Relaxed surfaces of ScTiZr (P-6m2)

Miller indices refer to the conventional cell with roughly a = 5.0 Å, c = 3.1 Å. A slab's termination, or an adsorbate's site, needn't be the most stable one. Unless it was free, the lattice is the bulk crystal's, which may come from another functional.

A (10-11) slab (10 Sc, 10 Ti and 10 Zr atoms), relaxed in r2SCAN+rVV10 with the first 6 atoms held:
30
Lattice="5.748 0 0 1.6569 8.8048 0 0 0 25.7815" pbc="T T F"
Ti 3.651 4.379 12.474
Ti 7.354 8.781 12.474
Sc 2.823 1.325 12.892
Sc 6.525 5.728 12.892
Zr 5.697 2.667 13.307
Zr 3.651 7.069 13.307
Ti 3.049 1.451 7.782
Ti 6.752 5.854 7.782
Sc 6.141 2.886 7.935
Sc 4.096 7.288 7.935
Zr 3.315 4.241 8.301
Zr 7.018 8.644 8.301
Ti 1.516 0.715 10.009
Ti 5.219 5.118 10.009
Sc 4.512 2.115 10.412
Sc 2.467 6.517 10.412
Zr 1.649 3.455 10.785
Zr 5.352 7.858 10.785
Ti 2.031 3.636 14.931
Ti 5.734 8.038 14.931
Sc 1.146 0.547 15.385
Sc 4.848 4.95 15.385
Zr 3.992 1.865 15.8
Zr 1.946 6.267 15.8
Ti 6.237 2.926 17.324
Ti 4.191 7.328 17.324
Sc 3.231 4.198 17.796
Sc 6.933 8.6 17.796
Zr 2.36 1.115 18.292
Zr 6.063 5.518 18.292

A (10-10) slab (4 Sc, 4 Ti and 4 Zr atoms, net moment 1.5 μB), relaxed in r2SCAN+rVV10 with the first 4 atoms held:
12
Lattice="3.0861 0 0 0 4.8493 0 0 0 30.41" pbc="T T F"
Zr 1.543 2.425 13.11
Ti 1.543 0 14.499
Sc 0 2.425 15.911
Zr 1.543 0 17.316
Sc 0 2.425 7.665
Zr 1.543 0 8.996
Ti 1.543 2.425 10.222
Sc 0 0 11.733
Ti 1.543 2.425 18.94
Sc 0 0 19.983
Zr 0 2.425 21.72
Ti 1.543 0 22.646

A (11-20) slab (6 Sc, 6 Ti and 6 Zr atoms), relaxed in r2SCAN+rVV10:
18
Lattice="3.0861 0 0 0 8.411 0 0 0 27.1233" pbc="T T F"
Zr 1.543 2.804 7.494
Sc 0 0.018 7.611
Ti 1.543 5.604 7.555
Ti 1.543 1.412 9.866
Sc 0 4.182 9.911
Zr 1.543 7.013 9.927
Sc 0 0.003 12.361
Zr 1.543 2.801 12.361
Ti 1.543 5.606 12.357
Ti 1.543 1.4 14.766
Sc 0 4.208 14.763
Zr 1.543 7.006 14.763
Zr 1.543 2.807 17.197
Sc 0 8.386 17.212
Ti 1.543 5.616 17.257
Sc 0 4.222 19.512
Ti 1.543 1.397 19.568
Zr 1.543 7.007 19.629

A (11-22) slab (16 Sc, 16 Ti and 16 Zr atoms, net moment 1.2 μB), relaxed in r2SCAN+rVV10:
48
Lattice="5.748 0 0 0 16.822 0 0 0 25.4143" pbc="T T F"
Sc 4.077 0.129 7.604
Zr 1.267 1.445 7.569
Ti 1.006 15.549 7.774
Zr 3.286 14.074 8.715
Zr 3.286 5.555 8.811
Sc 0.38 12.669 8.765
Sc 0.374 4.186 8.921
Ti 3.131 2.816 8.989
Ti 3.044 11.226 9.045
Zr 5.328 9.798 9.957
Sc 2.426 8.35 10.113
Ti 5.207 15.37 10.128
Sc 2.475 0.029 10.152
Zr 5.36 1.37 10.164
Ti 5.203 6.926 10.254
Sc 4.507 12.617 11.335
Sc 4.504 4.171 11.446
Zr 1.659 5.54 11.447
Ti 1.503 11.167 11.364
Zr 1.642 14.01 11.35
Ti 1.582 2.792 11.49
Zr 3.676 9.829 12.613
Ti 3.638 7.018 12.716
Sc 0.789 8.389 12.656
Ti 3.665 15.429 12.698
Zr 3.627 1.418 12.802
Sc 0.766 16.8 12.758
Ti 5.72 11.203 13.925
Sc 2.799 12.582 13.968
Zr 5.643 13.951 13.967
Ti 0.052 2.756 14.05
Sc 2.796 4.206 14.08
Zr 5.66 5.599 14.064
Ti 2.1 15.337 15.16
Ti 2.096 6.959 15.287
Sc 4.827 8.44 15.262
Zr 1.943 9.781 15.25
Sc 4.877 16.761 15.302
Zr 1.975 1.387 15.457
Ti 4.258 2.815 16.369
Ti 4.172 11.227 16.426
Sc 1.18 12.597 16.493
Sc 1.174 4.258 16.649
Zr 4.016 13.966 16.603
Zr 4.017 5.663 16.7
Ti 0.549 7.138 17.64
Sc 3.226 8.54 17.81
Zr 0.288 9.856 17.846

A (20-21) slab (12 Sc, 12 Ti and 12 Zr atoms), relaxed in r2SCAN+rVV10 with the first 12 atoms held:
36
Lattice="7.8493 0 0 -2.9959 9.235 0 0 0 24.2558" pbc="T T F"
Zr 1.783 3.144 10.973
Zr 0.285 7.761 10.973
Sc 4.494 1.471 11.261
Sc 2.996 6.088 11.261
Ti 5.707 4.409 11.546
Ti 4.209 9.026 11.546
Zr -0.644 2.356 12.709
Zr -2.142 6.974 12.709
Sc 2.067 0.683 12.998
Sc 0.569 5.301 12.998
Ti 3.281 3.621 13.283
Ti 1.783 8.239 13.283
Zr 0.118 0.065 7.5
Zr -1.38 4.683 7.5
Sc 1.533 3.061 7.843
Sc 0.036 7.679 7.843
Ti 4.135 1.353 8.134
Ti 2.637 5.97 8.134
Zr 4.272 3.954 9.305
Zr 2.774 8.572 9.305
Sc 6.955 2.276 9.512
Sc 5.457 6.893 9.512
Ti 1.712 0.566 9.709
Ti 0.214 5.183 9.709
Zr 4.69 1.52 14.543
Zr 3.192 6.138 14.543
Sc 5.936 4.494 14.617
Sc 4.438 9.111 14.617
Ti 1.072 2.927 14.911
Ti -0.426 7.545 14.911
Zr 2.064 0.692 16.269
Zr 0.566 5.309 16.269
Ti 6.805 2.217 16.413
Ti 5.307 6.835 16.413
Sc 3.592 3.728 16.456
Sc 2.094 8.346 16.456

A (21-30) slab (8 Sc, 8 Ti and 8 Zr atoms, net moment 4.4 μB), relaxed in r2SCAN+rVV10 with the first 10 atoms held:
24
Lattice="3.0861 0 0 0 12.8378 0 0 0 27.1868" pbc="T T F"
Zr 1.543 4.573 11.217
Sc 0 7.326 11.744
Ti 1.543 10.082 12.266
Zr 1.543 12.824 12.805
Sc 0 2.738 13.332
Ti 1.543 5.495 13.854
Zr 1.543 8.237 14.394
Sc 0 10.989 14.921
Ti 1.543 0.908 15.443
Zr 1.543 3.65 15.982
Ti 0 10.883 7.539
Zr 1.543 0.589 8.011
Sc 0 3.579 8.689
Ti 1.543 6.394 9.091
Zr 1.543 9.286 9.556
Sc 0 11.938 10.266
Ti 1.543 1.815 10.592
Sc 0 6.432 16.542
Ti 1.543 9.171 17.097
Zr 1.543 11.866 17.446
Sc 0 1.82 17.987
Ti 1.543 4.58 18.578
Zr 1.543 7.321 19.186
Sc 0 10.02 19.499
